Relaxed structures from a DFT study of these cases:
- Ti on Zn's site with added H near the interface of amorphous Al2O3 on amorphous InGaZn4O7
- Ti on Zn's site near the interface of amorphous Al2O3 on amorphous InGaZn4O7

They can include metastable forms and reference structures, such as a clean host or a free molecule. Learned potentials proposed many of the starting structures, and made any amorphous part.

A periodic cell (Al52Ga11HIn11O155TiZn43, charge +2, net moment 1 μB), relaxed in HSE06:
274
Lattice="11 0 0 0 11 0 0 0 25.5228" pbc="T T T"
O 2.188 0.322 0.013
Al 3.627 1.356 0.033
Zn 3.585 4.393 0.028
Zn 0.57 1.349 0.185
O 5.53 3.886 0.151
O 8.569 7.769 0.179
Al 10.705 4.594 0.332
Zn 2.274 6.962 0.334
Zn 10.533 7.907 0.391
Zn 5.105 8.647 0.372
Ga 6.655 0.512 0.494
In 7.584 5.841 0.636
O 7.013 9.742 0.585
O 3.213 8.835 0.771
Zn 8.629 2.326 1.389
O 3.02 5.616 1.425
O 6.04 7.211 1.426
O 3.977 1.887 1.688
O 10.44 1.582 1.83
O 7.781 4.016 2.047
O 6.882 1.384 2.101
O 10.881 4.497 2.118
O 0.879 7.617 2.091
In 7.752 8.467 2.121
In 5.735 3.221 2.245
Zn 4.482 6.539 2.368
Zn 1.38 5.722 2.556
O 8.72 6.632 2.586
Zn 2.377 8.899 2.601
Zn 10.688 10.923 2.779
Ga 3.074 0.988 3.028
O 9.534 9.379 2.989
O 1.688 10.709 3.031
Zn 0.348 2.822 3.156
O 4.914 4.905 3.316
Zn 10.487 7.688 3.495
In 8.946 4.847 3.63
O 3.817 7.921 3.63
O 6.964 9.561 3.688
O 4.411 0.023 3.837
Zn 6.328 0.637 3.826
O 2.193 2.461 3.81
O 5.517 2.548 4.365
O 1.963 5.487 4.447
Zn 5.268 8.97 4.473
In 3.464 3.897 4.599
Ga 8.662 10.006 4.633
O 10.22 3.442 4.692
O 10.292 0.176 4.8
O 0.991 8.434 4.844
Zn 5.765 5.776 4.853
Zn 1.11 10.402 5.037
O 9.965 6.372 5.07
Zn 2.656 7.31 5.096
O 7.587 5.044 5.276
O 7.671 0.431 5.362
Zn 4.263 0.543 5.697
In 0.39 4.881 5.741
O 6.373 7.393 5.659
Zn 9.412 1.563 5.926
Ga 8.164 6.88 5.931
O 8.944 8.678 5.905
In 6.435 3.259 6.146
O 4.623 4.695 6.087
O 2.405 0.262 6.206
O 4.974 9.743 6.247
In 10.834 8.03 6.547
O 1.768 3.624 6.71
O 3.301 7.666 6.892
Zn 6.59 10.785 6.858
O 5.384 1.466 7.035
Zn 1.481 1.705 6.983
O 8.192 2.518 7.13
Zn 5.366 8.105 7.304
O 0.536 6.224 7.444
Zn 2.885 9.6 7.364
O 10.686 1.469 7.603
O 0.875 9.366 7.667
O 8.637 6.843 7.796
Zn 4.634 5.169 7.984
O 6.189 4.034 8.159
Zn 2.285 6.852 8.287
O 6.744 9.609 8.391
Zn 4.188 1.241 8.549
Zn 9.689 2.894 8.526
Ga 1.935 3.869 8.552
Zn 0.069 10.825 8.592
Zn 6.954 2.36 8.736
Zn 7.267 5.575 8.721
O 5.617 6.749 8.725
O 2.533 2.162 8.935
Zn 10.194 5.77 8.912
O 3.833 10.336 8.952
In 8.299 8.498 9.121
O 3.083 5.145 9.172
O 0.33 4.052 9.406
O 8.738 4.507 9.396
O 9.509 10.118 9.672
O 5.658 1.435 9.913
Zn 5.682 10.307 9.943
O 8.551 2.054 10.044
O 2.383 7.719 9.966
O 1.144 0.027 10.266
O 10.378 7.09 10.365
Zn 5.588 7.163 10.64
O 7.602 7.249 10.638
Ga 8.516 0.367 10.698
In 2.78 9.647 10.657
In 2.155 1.72 11.006
Ga 8.376 3.664 11.089
Ga 1.058 7.263 11.106
O 4.789 8.879 11.168
Zn 3.429 5.109 11.281
O 7.123 10.401 11.288
Ga 5.378 2.45 11.404
O 6.565 3.887 11.357
Zn 0.326 4.37 11.362
Zn 10.8 10.094 11.365
O 3.687 3.177 11.56
O 3.446 0.278 11.853
O 9.524 4.951 11.908
Ti 9.021 6.924 11.896
O 1.098 8.85 12.036
O 0.627 2.615 12.113
O 1.611 5.729 12.055
H 5.053 9.035 12.08
O 9.579 0.321 12.232
O 4.882 6.1 12.177
Zn 6.497 5.225 12.795
O 9.308 8.578 12.761
O 8.43 2.647 12.876
Zn 7.945 9.921 12.967
O 5.613 1.594 13.135
Ga 10.133 1.925 13.121
Al 4.087 0.505 13.458
O 7.984 6.228 13.648
Zn 0.014 8.594 13.703
Zn 9.545 5.113 13.925
O 2.808 7.459 13.913
Al 1.783 5.998 14.002
Ga 7.082 2.394 14.112
Zn 4.271 3.245 14.094
O 0.033 6.64 14.141
Zn 4.63 6.847 14.08
Zn 1.521 2.62 14.174
O 2.681 4.422 14.2
O 0.199 1.118 14.316
O 3.176 1.656 14.314
O 6.116 8.092 14.334
O 10.517 3.612 14.419
O 6.171 4.042 14.357
O 4.175 9.957 14.362
O 7.16 10.486 14.605
Al 2.799 8.893 14.929
O 1.191 9.596 14.874
Al 7.559 7.295 15.055
Al 5.729 9.643 15.291
Al 0.307 10.973 15.567
O 7.765 1.81 15.721
O 4.34 5.763 15.863
O 1.597 5.907 15.888
O 9.108 7.75 15.863
O 9.652 10.37 15.941
Al 8.045 0.102 15.986
Al 10.98 6.718 16.001
Al 10.735 3.736 16.147
Al 2.835 4.477 16.096
Al 5.89 4.693 16.107
O 1.473 3.208 16.24
O 4.58 3.274 16.185
O 6.877 6.277 16.304
O 9.976 5.348 16.516
O 5.332 0.111 16.569
O 3.173 8.33 16.564
O 6.508 8.897 16.748
O 7.369 4.049 16.995
Al 9.724 8.949 17.003
O 0.845 0.53 17.054
Al 4.823 1.76 17.107
O 0.311 8.151 17.073
O 9.833 2.791 17.251
Al 3.565 6.531 17.42
Al 1.6 1.964 17.531
Al 7.946 2.424 17.549
Al 8.457 5.325 17.536
O 7.735 0.082 17.748
O 3.06 4.793 17.842
Al 1.896 8.614 17.839
O 3.269 1.498 17.917
Al 6.461 7.466 17.865
Al 6.098 10.259 18.025
O 6.137 2.29 18.21
O 5.073 6.489 18.395
O 7.802 6.593 18.604
O 2.467 7.195 18.635
O 9.448 9.426 18.679
O 2.216 10.026 18.801
O 1.099 2.971 18.88
O 8.771 1.907 19.147
Al 10.186 3.066 19.105
O 9.177 4.57 19.072
O 5.932 8.801 19.077
Al 3.334 0.315 19.241
O 5.089 0.118 19.347
Al 8.953 0.149 19.281
Al 2.516 4.209 19.417
Al 5.739 3.092 19.715
O 3.936 3.144 20.05
O 6.473 4.679 20.047
O 1.169 5.288 20.059
Al 5.222 5.922 20.087
O 0.737 8.408 20.101
Al 10.008 8.496 20.067
O 10.672 0.248 20.248
Al 8.223 5.607 20.165
Al 2.053 6.955 20.34
Al 1.183 10.136 20.408
O 9.366 6.982 20.48
O 3.589 5.604 20.62
Al 5.029 8.649 20.596
O 7.737 10.791 20.559
O 2.439 0.416 20.764
Al 6.098 0.361 20.908
O 10.569 3.021 20.926
O 3.3 8.351 20.98
O 5.864 2.083 21.145
O 5.861 7.164 21.185
Al 0.616 4.344 21.412
O 9.528 9.187 21.642
Al 10.753 1.421 21.665
O 5.29 9.986 21.678
Al 4.198 2.667 21.826
O 2.238 3.74 22.042
O 8.391 5.541 22.029
O 1.845 6.636 22.133
Al 9.037 7.291 22.197
Al 8.405 10.48 22.224
O 0.952 10.072 22.335
O 9.237 1.124 22.507
Al 3.306 5.35 22.505
Al 2.351 0.323 22.562
Al 2.977 8.082 22.749
O 3.946 1.163 22.751
O 4.726 4.101 22.8
O 1.07 1.617 22.927
O 10.82 4.797 22.949
O 6.834 0.34 22.97
O 7.642 7.934 23.01
Al 5.984 7.226 23.086
O 4.219 6.848 23.155
Al 8.985 4.573 23.337
O 10.445 7.493 23.276
O 7.575 3.384 23.396
Al 10.622 9.313 23.359
Al 5.062 10.576 23.391
Al 7.908 1.663 23.535
O 3.254 9.861 23.489
Al 0.832 6.354 23.644
Al 1.653 3.271 23.769
O 8.965 9.95 23.887
Al 6.055 4.219 23.984
O 2.295 5.098 24.078
O 5.77 8.879 24.094
O 6.537 5.884 24.212
O 1.94 7.878 24.211
Al 7.705 8.894 24.554
O 3.018 2.739 24.76
Al 2.126 9.581 25.006
O 5.057 0.423 25.077
O 0.401 3.17 25.095
O 9.095 4.753 25.116
O 0.305 9.552 25.067
O 8.025 1.477 25.26
O 0.367 6.156 25.416

A periodic cell (Al52Ga11HIn11O155TiZn43, charge +2, net moment 1 μB), relaxed in HSE06:
274
Lattice="11 0 0 0 11 0 0 0 25.5228" pbc="T T T"
Al 3.62 1.34 0.025
Zn 3.573 4.38 0.029
O 5.511 3.87 0.147
Zn 0.557 1.333 0.18
O 8.565 7.769 0.192
Al 10.69 4.585 0.318
Zn 2.282 6.941 0.305
Zn 10.529 7.902 0.383
Zn 5.1 8.646 0.369
Ga 6.649 0.501 0.487
In 7.577 5.843 0.641
O 7.008 9.732 0.589
O 3.205 8.826 0.76
Zn 8.623 2.31 1.385
O 3.003 5.608 1.422
O 6.029 7.213 1.434
O 3.97 1.853 1.688
O 10.43 1.558 1.829
O 7.763 4 2.029
O 6.876 1.369 2.095
O 10.859 4.478 2.11
O 0.861 7.608 2.086
In 7.743 8.465 2.136
In 5.72 3.194 2.227
Zn 4.466 6.532 2.36
Zn 1.359 5.707 2.538
O 8.694 6.612 2.591
Zn 2.353 8.892 2.573
Zn 10.658 10.912 2.802
Ga 3.071 0.967 3.035
O 1.676 10.698 3.027
O 9.515 9.36 3.051
Zn 0.347 2.803 3.15
O 4.882 4.871 3.278
Zn 10.474 7.668 3.477
In 8.948 4.805 3.595
O 3.798 7.925 3.613
O 6.968 9.579 3.701
Zn 6.338 0.645 3.833
O 2.185 2.436 3.815
O 4.407 10.996 3.857
O 5.512 2.526 4.355
O 1.93 5.469 4.439
Zn 5.237 9.019 4.405
In 3.446 3.885 4.601
O 10.214 3.42 4.691
Ga 8.646 9.998 4.694
O 10.286 0.161 4.832
Zn 5.812 5.7 4.763
O 0.969 8.439 4.834
Zn 2.609 7.291 5.039
Zn 1.114 10.406 5.023
O 9.935 6.41 5.073
O 7.604 4.966 5.269
O 7.669 0.455 5.378
O 6.41 7.339 5.528
Zn 4.265 0.502 5.721
In 0.362 4.868 5.753
Zn 9.421 1.581 5.934
Ga 8.177 6.819 5.892
In 6.437 3.212 6.138
O 4.651 4.689 6.056
O 8.877 8.719 6.082
O 2.404 0.244 6.211
O 5.068 9.701 6.266
In 10.843 8.044 6.539
O 1.778 3.627 6.714
O 3.249 7.662 6.844
Zn 6.599 10.821 6.896
O 5.355 1.467 7.042
Zn 1.486 1.71 6.973
Zn 5.24 7.923 7.049
O 8.191 2.505 7.168
Zn 2.852 9.597 7.385
O 0.502 6.226 7.463
O 10.699 1.476 7.634
O 0.88 9.351 7.701
O 8.604 6.733 7.783
Zn 4.62 5.103 7.948
O 6.144 3.947 8.185
Zn 2.247 6.849 8.265
Zn 4.179 1.273 8.567
Zn 9.676 2.878 8.562
Ga 1.92 3.879 8.557
Zn 7.275 5.447 8.602
O 5.702 6.751 8.552
O 6.96 10.061 8.63
Zn 0.116 10.838 8.613
Zn 6.944 2.261 8.745
In 8.349 8.591 8.739
Zn 10.201 5.747 8.943
O 3.811 10.365 8.919
O 2.529 2.184 8.96
O 3.093 5.164 9.134
O 0.336 4.083 9.45
O 8.728 4.489 9.452
O 9.583 10.042 9.714
O 2.381 7.725 9.939
O 5.653 1.399 9.988
Zn 5.561 10.336 10.008
O 8.517 2.003 10.09
O 1.176 0.039 10.292
Zn 5.447 7.301 10.344
O 10.416 7.02 10.525
Ga 8.565 0.286 10.65
O 7.676 7.546 10.652
In 2.834 9.654 10.667
In 2.157 1.751 11.031
Ga 8.354 3.653 11.145
Zn 3.467 5.126 11.219
Ga 1.149 7.254 11.163
O 4.789 8.897 11.193
H 7.299 9.31 11.189
Ga 5.372 2.484 11.432
O 6.555 3.912 11.399
Zn 0.327 4.426 11.414
Zn 10.866 10.093 11.381
O 7.214 10.248 11.452
O 3.687 3.215 11.559
O 3.485 0.325 11.826
Ti 8.959 7.017 11.767
O 9.488 5.033 11.908
O 4.945 6.208 11.908
O 0.599 2.644 12.109
O 1.697 5.735 12.09
O 1.165 8.856 12.054
O 9.579 0.288 12.252
O 9.428 8.519 12.703
Zn 6.385 5.31 12.814
O 8.435 2.634 12.879
Zn 4.745 7.918 12.982
Ga 10.141 1.956 13.136
O 5.631 1.625 13.159
Zn 8.232 9.992 13.211
Al 4.104 0.527 13.439
O 8.015 6.349 13.502
Zn 0.152 8.551 13.735
Zn 9.642 5.263 13.901
O 2.982 7.549 13.864
Zn 4.291 3.243 14.117
Al 2.021 6.057 14.067
Ga 7.096 2.447 14.15
Zn 1.531 2.676 14.193
O 2.714 4.412 14.245
O 0.206 6.645 14.219
O 6.277 8.323 14.157
O 0.205 1.157 14.328
O 3.154 1.66 14.269
O 6.194 4.102 14.349
O 10.484 3.671 14.418
O 4.228 9.99 14.356
O 7.242 10.658 14.65
O 1.268 9.633 14.882
Al 7.538 7.373 14.977
Al 2.884 8.911 14.982
Al 5.807 9.748 15.265
Al 0.366 0.003 15.573
O 7.8 1.911 15.777
O 9.063 7.85 15.778
O 9.7 10.427 15.943
O 4.332 5.689 16.009
O 1.796 5.997 15.973
Al 8.121 0.214 16.051
Al 10.744 3.764 16.141
Al 5.887 4.786 16.086
Al 0.173 6.709 16.062
O 4.597 3.233 16.157
Al 2.95 4.438 16.162
O 6.837 6.368 16.207
O 1.477 3.253 16.259
O 10.065 5.417 16.54
O 5.357 0.159 16.558
O 3.191 8.386 16.614
O 6.45 8.917 16.711
O 7.379 4.159 16.992
Al 9.72 8.963 16.966
O 0.871 0.582 17.058
Al 4.846 1.777 17.131
O 0.322 8.184 17.064
O 9.83 2.872 17.267
Al 3.529 6.488 17.431
Al 8.531 5.367 17.546
Al 1.619 2.01 17.556
Al 7.95 2.549 17.572
O 7.74 0.055 17.767
Al 6.429 7.471 17.81
O 3.284 1.525 17.936
O 3.06 4.726 17.931
Al 1.914 8.635 17.858
Al 6.095 10.257 18.003
O 6.162 2.348 18.219
O 5.047 6.534 18.426
O 7.795 6.617 18.556
O 2.423 7.179 18.632
O 9.473 9.439 18.658
O 2.211 10.046 18.82
O 1.088 2.958 18.93
O 8.78 1.921 19.127
Al 10.194 3.083 19.127
O 9.172 4.591 19.088
O 5.949 8.816 19.066
O 5.096 0.143 19.328
Al 8.952 0.158 19.272
Al 3.335 0.335 19.253
Al 2.516 4.197 19.502
Al 5.74 3.106 19.737
O 3.943 3.112 20.102
O 6.463 4.699 20.053
O 1.137 5.295 20.075
Al 5.199 5.934 20.088
O 0.728 8.418 20.113
Al 9.998 8.514 20.059
Al 8.188 5.633 20.157
O 10.669 0.259 20.256
Al 2.025 6.956 20.34
Al 1.177 10.149 20.416
O 9.327 7.009 20.464
O 3.574 5.581 20.632
Al 5.034 8.646 20.576
O 7.751 10.799 20.56
O 2.445 0.42 20.78
Al 6.108 0.354 20.886
O 10.534 3.034 20.952
O 3.304 8.336 20.969
O 5.899 2.077 21.156
O 5.857 7.165 21.187
Al 0.577 4.362 21.429
O 9.525 9.193 21.644
Al 10.745 1.429 21.673
O 5.289 9.987 21.659
Al 4.246 2.638 21.85
O 2.195 3.761 22.043
O 8.379 5.552 22.02
O 1.835 6.638 22.135
Al 9.028 7.301 22.19
Al 8.404 10.484 22.23
O 0.948 10.075 22.343
O 9.234 1.125 22.518
Al 3.289 5.339 22.509
Al 2.349 0.32 22.571
Al 2.975 8.073 22.739
O 3.955 1.15 22.768
O 4.714 4.088 22.813
O 1.069 1.615 22.929
O 6.833 0.329 22.977
O 10.792 4.818 22.963
O 7.636 7.931 23.017
Al 5.976 7.223 23.085
O 4.212 6.836 23.155
Al 8.96 4.586 23.334
O 10.435 7.497 23.274
O 7.561 3.387 23.393
Al 10.616 9.315 23.358
Al 5.064 10.565 23.382
Al 7.897 1.666 23.532
O 3.254 9.849 23.479
Al 0.816 6.356 23.642
Al 1.645 3.263 23.767
O 8.961 9.947 23.892
Al 6.045 4.218 23.992
O 2.286 5.095 24.085
O 5.763 8.874 24.09
O 6.529 5.882 24.217
O 1.931 7.874 24.203
Al 7.703 8.89 24.558
O 3.006 2.729 24.762
Al 2.12 9.571 24.994
O 5.05 0.406 25.076
O 0.388 3.159 25.09
O 9.079 4.755 25.113
O 0.299 9.547 25.068
O 8.014 1.475 25.256
O 0.358 6.15 25.416
O 2.179 0.311 25.516
